Relaxed surfaces of Ba2Si5N8 (Pmn21)

Miller indices refer to the conventional cell with roughly a = 5.8 Å, b = 7.0 Å, c = 9.4 Å. A slab's termination, or an adsorbate's site, needn't be the most stable one. Unless it was free, the lattice is the bulk crystal's, which may come from another functional.

A (101) slab (12 Ba, 48 N and 30 Si atoms), relaxed in r2SCAN with the first 36 atoms held:
90
Lattice="6.9673 0 0 0 11.0255 0 0 0 30.5719" pbc="T T F"
N 3.107 4.273 12.824
N 3.86 9.785 12.824
N 4.053 1.617 12.907
N 2.914 7.13 12.907
Ba 0.837 2.395 13.386
Ba 6.131 7.908 13.386
N 6.307 0.017 13.699
Si 4.626 0.13 13.684
N 0.66 5.53 13.699
Si 2.342 5.643 13.684
Si 4.044 3.136 13.843
Si 2.923 8.649 13.843
N 5.584 3.684 14.181
N 1.383 9.197 14.181
Si 6.602 4.87 14.911
Si 0.365 10.383 14.911
N 4.016 0.054 15.34
N 3.107 2.737 15.316
N 2.951 5.566 15.34
N 3.86 8.25 15.316
N 1.225 0.616 15.687
N 5.743 6.129 15.687
Si 2.786 1.108 15.99
N 0.66 4.084 16.046
Si 4.182 6.62 15.99
N 6.307 9.597 16.046
Si 2.342 4.122 16.153
Si 4.626 9.635 16.153
Ba 5.962 1.936 16.5
Ba 1.005 7.449 16.5
N 3.107 1.239 17.748
N 3.86 6.752 17.748
N 2.914 4.096 17.831
N 4.053 9.609 17.831
Ba 6.131 4.874 18.31
Ba 0.837 10.386 18.31
N 3.939 1.733 8.031
N 3.867 4.61 8.082
N 3.058 10.153 8.062
Ba 5.934 10.871 8.073
Ba 0.96 5.108 8.167
N 6.299 3.127 8.717
Si 4.568 3.151 8.68
N 0.661 8.513 8.654
Si 2.93 0.654 8.858
Si 2.197 9.047 8.889
Si 4.232 5.818 9.135
N 1.316 1.072 9.252
N 5.639 6.614 9.253
Si 0.354 2.349 9.883
Si 6.61 7.869 9.911
N 2.911 8.621 10.428
N 3.844 0.282 10.454
N 4.083 3.134 10.47
N 3.103 5.792 10.456
N 1.262 3.621 10.652
N 5.727 9.142 10.662
Si 4.188 9.688 11.027
N 6.323 1.669 11.129
Si 2.803 4.11 11.051
N 0.644 7.154 11.121
Si 4.631 1.661 11.21
Si 2.32 7.177 11.222
Ba 6.074 4.88 11.541
Ba 0.94 10.528 11.519
Si 4.049 0.127 18.748
N 0.68 2.354 18.701
Si 2.351 2.574 18.664
Si 4.469 8.161 18.679
Si 2.916 5.612 18.79
N 6.004 7.503 19.113
N 5.57 0.574 19.334
N 1.41 6.098 19.363
N 2.838 10.763 19.847
Si 6.635 1.792 19.98
N 4.029 5.332 20.183
Si 0.464 7.28 20.206
N 2.978 2.531 20.36
N 3.966 8.221 20.416
N 5.82 3.207 20.557
Si 5.01 6.786 20.604
N 1.161 8.737 20.662
Si 4.245 3.641 20.774
Si 2.697 9.402 20.959
Si 2.317 0.778 21.16
N 0.656 1.152 21.251
N 6.424 6.526 21.465
Ba 0.928 4.263 21.739
Ba 6.038 10.123 21.909
N 2.879 10.56 22.276

A (100) slab (8 Ba, 32 N and 20 Si atoms), relaxed in r2SCAN:
60
Lattice="6.9673 0 0 0 9.3868 0 0 0 27.4026" pbc="T T F"
N 0.671 2.008 7.869
N 2.96 0.124 8.056
Si 2.205 1.544 8.204
Si 6.581 1.666 9.204
Ba 0.961 4.589 9.2
N 5.609 0.28 9.304
Ba 0.901 8.166 9.273
Si 4.059 8.97 9.278
N 2.909 2.594 9.443
N 3.911 7.276 9.42
N 5.778 3.177 9.507
Si 4.248 3.52 9.817
N 0.68 1.501 10.599
N 6.324 6.301 10.732
Si 4.613 6.457 10.695
N 3.182 0.131 10.888
Si 2.323 1.645 10.888
N 3.885 4.781 10.864
Ba 5.922 0.041 12.126
N 1.37 4.976 12.14
Si 0.364 6.374 12.142
N 4.048 7.191 12.246
N 1.231 7.855 12.18
Si 2.813 8.424 12.216
N 2.843 2.563 12.293
Si 2.896 4.348 12.293
Ba 6.218 3.47 12.415
N 6.325 6.245 13.551
N 3.107 0.064 13.686
N 3.861 4.757 13.716
Si 4.64 6.372 13.653
Si 2.327 1.678 13.75
N 0.643 1.551 13.851
Ba 0.75 8.163 14.987
N 4.124 7.257 15.109
Si 4.071 9.042 15.11
N 2.919 2.497 15.157
N 5.736 3.162 15.222
Si 4.155 3.73 15.186
N 5.598 0.283 15.262
Si 6.603 1.681 15.261
Ba 1.045 4.734 15.276
N 3.083 0.088 16.538
N 3.785 4.824 16.514
Si 4.645 6.339 16.514
N 0.643 1.607 16.67
Si 2.354 1.763 16.708
N 6.287 6.195 16.804
Si 2.72 8.214 17.585
N 1.189 7.87 17.896
N 3.056 2.583 17.982
N 4.058 7.287 17.959
Ba 6.066 3.473 18.13
Si 2.908 4.277 18.124
N 1.358 4.974 18.098
Si 0.386 6.359 18.198
Ba 6.006 9.283 18.203
Si 4.762 6.238 19.199
N 4.008 4.818 19.347
N 6.296 6.702 19.534

A (101) slab (12 Ba, 48 N and 30 Si atoms), relaxed in r2SCAN with the first 30 atoms held:
90
Lattice="6.9673 0 0 0 11.0255 0 0 0 29.3241" pbc="T T F"
N 3.86 1.794 12.824
N 3.107 7.306 12.824
N 4.053 4.651 12.907
N 2.914 10.164 12.907
Ba 0.837 5.429 13.386
Ba 6.131 10.941 13.386
N 6.307 3.051 13.699
Si 4.626 3.164 13.684
N 0.66 8.564 13.699
Si 2.342 8.677 13.684
Si 2.923 0.657 13.843
Si 4.044 6.17 13.843
N 1.383 1.205 14.181
N 5.584 6.718 14.181
Si 0.365 2.391 14.911
Si 6.602 7.904 14.911
N 3.86 0.258 15.316
N 4.016 3.087 15.34
N 3.107 5.771 15.316
N 2.951 8.6 15.34
N 1.225 3.65 15.687
N 5.743 9.163 15.687
N 6.307 1.605 16.046
Si 2.786 4.142 15.99
N 0.66 7.118 16.046
Si 4.182 9.654 15.99
Si 4.626 1.643 16.153
Si 2.342 7.156 16.153
Ba 5.962 4.97 16.5
Ba 1.005 10.483 16.5
N 2.856 2.17 8.096
Ba 6.091 2.837 8.092
N 3.927 4.782 8.072
N 4.111 7.683 8.096
Ba 0.877 8.349 8.092
N 3.04 10.295 8.072
N 0.656 0.566 8.678
Si 2.369 0.687 8.719
N 6.311 6.079 8.678
Si 4.599 6.199 8.719
Si 2.938 3.665 8.903
Si 4.029 9.178 8.903
N 1.355 4.167 9.282
N 5.612 9.68 9.282
Si 0.372 5.422 9.903
Si 6.595 10.935 9.903
N 2.889 0.651 10.478
N 3.85 3.316 10.451
N 4.079 6.163 10.478
N 3.117 8.829 10.451
N 5.703 1.176 10.647
N 1.264 6.689 10.647
Si 4.149 1.68 11.04
Si 2.818 7.193 11.04
N 6.326 4.7 11.108
N 0.641 10.213 11.108
Si 4.633 4.7 11.219
Si 2.335 10.212 11.219
Ba 0.971 2.478 11.485
Ba 5.997 7.991 11.485
N 3.127 4.271 17.763
N 3.841 9.783 17.763
N 4.12 1.616 17.854
N 2.847 7.128 17.854
Ba 0.739 2.448 18.261
Ba 6.229 7.96 18.261
Si 4.666 0.1 18.62
Si 2.301 5.613 18.62
N 0.636 5.426 18.674
N 6.331 10.939 18.674
Si 4.059 3.14 18.79
Si 2.908 8.653 18.79
N 5.566 3.662 19.304
N 1.402 9.174 19.304
Si 6.65 4.837 19.979
Si 0.317 10.349 19.979
N 3.066 2.723 20.196
N 3.902 8.236 20.196
N 4.019 0.061 20.263
N 2.949 5.573 20.263
Si 2.703 1.089 20.447
Si 4.264 6.602 20.447
N 1.139 0.709 20.635
N 5.829 6.222 20.635
N 0.675 4.058 21.137
N 6.293 9.571 21.137
Si 2.387 4.097 21.334
Si 4.58 9.609 21.334
Ba 5.955 2.098 21.664
Ba 1.012 7.61 21.664

A (001) slab (8 Ba, 32 N and 20 Si atoms), relaxed in r2SCAN with the first 30 atoms held:
60
Lattice="5.7835 0 0 0 6.9673 0 0 0 33.9728" pbc="T T F"
Si 2.892 4.044 12.593
N 1.428 3.107 13.027
N 4.355 3.107 13.027
Ba 0 5.962 12.966
N 2.892 5.584 13.237
N 1.513 0.66 14.556
N 4.27 0.66 14.556
Si 1.442 2.342 14.645
Si 4.342 2.342 14.645
Si 2.892 6.602 14.63
N 2.892 2.951 15.448
N 0 2.914 15.502
N 2.892 5.743 16.109
Ba 0 6.131 16.416
Si 2.892 4.182 16.686
Si 0 2.923 17.287
Ba 2.892 1.005 17.659
N 1.464 3.86 17.72
N 4.32 3.86 17.72
N 0 1.383 17.931
N 1.378 6.307 19.249
N 4.405 6.307 19.249
Si 0 0.365 19.323
Si 1.45 4.626 19.338
Si 4.333 4.626 19.338
N 0 4.016 20.141
N 2.892 4.053 20.196
N 0 1.225 20.802
Ba 2.892 0.837 21.109
Si 0 2.786 21.379
Ba 2.892 0.366 7.902
N 0 1.228 8.307
Si 0 2.876 8.407
N 1.398 3.772 8.448
N 4.386 3.772 8.448
Si 0 0.314 9.799
N 1.412 6.308 9.827
N 4.371 6.308 9.827
Si 1.455 4.614 9.952
Si 4.329 4.614 9.952
N 2.892 4.089 10.835
N 0 4.123 10.862
N 0 1.286 11.245
Ba 2.892 0.868 11.638
Si 0 2.8 11.978
Si 2.892 4.047 21.985
N 1.435 3.11 22.385
N 4.349 3.11 22.385
Ba 0 5.907 22.462
N 2.892 5.569 22.697
N 1.513 0.679 23.936
N 4.271 0.679 23.936
Si 1.4 2.383 24.021
Si 4.384 2.383 24.021
Si 2.892 6.651 24.05
N 2.892 3.034 24.734
N 0 2.821 24.876
N 2.892 5.862 25.624
Si 2.892 4.246 25.934
Ba 0 0.233 26.031

A (112) slab (16 Ba, 64 N and 40 Si atoms), relaxed in r2SCAN with the first 43 atoms held:
120
Lattice="9.055 0 0 -1.6669 12.9355 0 0 0 28.8115" pbc="T T F"
Si 0.881 6.248 12.189
N 2.242 7.382 12.239
Si 1.265 3.244 12.376
N 6.266 8.11 12.353
N 0.373 12.402 12.391
N 8.451 0.391 12.712
N 6.835 5.425 12.927
Si 7.504 1.83 12.994
N -0.391 3.195 13.057
N 1.064 9.817 13.2
Si 6.327 11.708 13.252
N 3.905 9.351 13.386
Ba 4.158 0.959 13.519
N 2.449 3.034 13.533
Si 2.249 8.673 13.471
Si 0.281 11.275 13.687
Si 8.083 4.713 13.808
N 0.424 5.795 13.833
N -1.388 10.942 13.93
Ba 4.717 6.632 14.359
N 4.966 11.818 14.382
Ba 7.981 8.255 14.453
N 4.902 3.823 14.617
N 6.84 1.683 14.652
Si 4.485 10.181 14.862
Si 3.233 3.597 14.963
N 2.035 7.801 15.02
Ba 0.894 1.14 15.136
N 0.942 11.971 15.103
Si 1.37 6.153 15.256
Si 6.242 3.186 15.418
N 7.603 4.32 15.468
Si 6.626 0.182 15.605
N 2.572 5.048 15.582
N 5.733 9.34 15.62
N 3.09 10.264 15.942
N 3.141 2.363 16.157
Si 2.143 11.703 16.223
N 4.97 0.133 16.286
N 6.425 6.755 16.43
Si 2.633 8.646 16.481
N 0.211 6.289 16.615
Si 7.61 5.611 16.7
Ba 3.233 12.774 7.744
N 5.129 4.963 8.075
N 3.336 10.143 8.239
N 5.227 7.803 8.358
Ba -0.794 7.104 8.53
Si 4.635 3.549 8.703
Si 1.801 9.752 8.699
N 0.537 10.843 8.651
N 2.333 0.73 8.757
N 0.747 5.1 8.78
N 5.696 2.309 8.982
Si 4.718 9.313 8.972
Si 4.929 6.305 9.102
N 6.018 10.368 9.137
Si -0.153 12.285 9.067
N 3.097 3.438 9.484
Si 2.094 4.914 9.745
N 1.484 8.467 9.683
Ba 7.985 3.669 9.922
N 3.303 6.211 9.895
N 4.676 12.764 10.003
Si 2.691 1.795 10.052
Si 5.933 11.657 10.206
N -1.442 12.365 10.209
N 6.186 6.111 10.278
Si 5.673 1.334 10.444
Si 2.768 7.73 10.575
N 4.062 8.895 10.643
N 4.032 1.185 10.889
Ba -0.728 9.62 11.056
N 1.288 1.946 11.166
Ba 2.706 11.327 11.297
N -0.443 6.934 11.41
N 1.482 4.736 11.455
Si 0.792 0.327 11.644
Si 6.956 6.641 11.717
N 6.39 2.119 11.794
N 5.71 10.87 11.846
Ba 4.606 4.207 11.9
Si 5.06 9.218 12.016
Ba -1.329 10.922 16.624
N 6.062 12.927 16.847
Si 5.606 8.231 16.913
Si 4.406 1.653 16.981
N 5.808 2.707 17.042
N 3.957 7.832 17.17
Ba 0.918 3.506 17.442
Ba 4.381 5.237 17.625
N 1.314 8.695 17.663
N 1.109 0.752 17.856
N 1.447 11.589 17.862
Si 0.819 7.064 18.1
N 7.386 4.75 18.232
Si 8.498 0.571 18.254
N 6.274 8.941 18.384
Si 6.679 3.124 18.52
N 3.825 1.296 18.646
Si 2.476 0.146 18.658
Si 1.43 10.064 18.849
N 7.908 2.038 18.879
N 2.007 6.071 18.899
Si 7.736 8.681 19.047
Ba 4.103 11.931 19.015
N -0.546 7.205 19.154
N -0.353 10.042 19.466
Si 3.95 2.716 19.614
N 6.726 12.266 19.557
N 5.43 3.368 19.682
Si 7.73 5.657 19.808
Ba 3.96 7.973 19.912
N 2.702 9.976 19.877
Si -0.847 11.642 19.902
Si 1.579 4.891 19.999
N 2.536 3.493 20.061
N 0.401 12.661 20.274
N 0.019 4.677 20.466
Ba 0.296 1.954 21.01
